Relaxed surfaces of LaHf2N3 (P-3m1)

Miller indices refer to the conventional cell with roughly a = 3.3 Å, c = 8.3 Å. A slab's termination, or an adsorbate's site, needn't be the most stable one. Unless it was free, the lattice is the bulk crystal's, which may come from another functional.

A (0001) slab with La beyond the crystal's formula (4 Hf, 3 La and 6 N atoms), relaxed in r2SCAN:
13
Lattice="3.283 0 0 -1.6415 2.8432 0 0 0 32.888" pbc="T T F"
La 0 0 7.95
N 0 1.895 9.688
Hf 1.642 0.948 10.791
N 0 0 12.127
Hf 0 1.895 13.502
N 1.642 0.948 14.577
La 0 0 16.444
N 0 1.895 18.311
Hf 1.642 0.948 19.386
N 0 0 20.761
Hf 0 1.895 22.097
N 1.642 0.948 23.2
La 0 0 24.938

A (0001) slab (8 Hf, 4 La and 12 N atoms), relaxed in r2SCAN:
24
Lattice="3.283 0 0 0 5.6864 0 0 0 32.888" pbc="T T F"
La 0 0.193 8.074
N 1.642 4.811 9.631
N 0 1.847 9.769
Hf 0 3.787 10.699
Hf 1.642 1.007 10.841
N 1.642 2.872 12.13
N 0 5.665 12.137
Hf 0 1.897 13.503
Hf 1.642 4.726 13.479
N 1.642 0.952 14.568
N 0 3.793 14.57
La 0 0 16.444
La 1.642 2.843 16.444
N 0 1.893 18.318
N 1.642 4.735 18.32
Hf 1.642 0.96 19.409
Hf 0 3.789 19.385
N 0 0.021 20.751
N 1.642 2.814 20.758
Hf 1.642 4.679 22.047
Hf 0 1.899 22.189
N 0 3.84 23.119
N 1.642 0.876 23.258
La 0 5.493 24.814
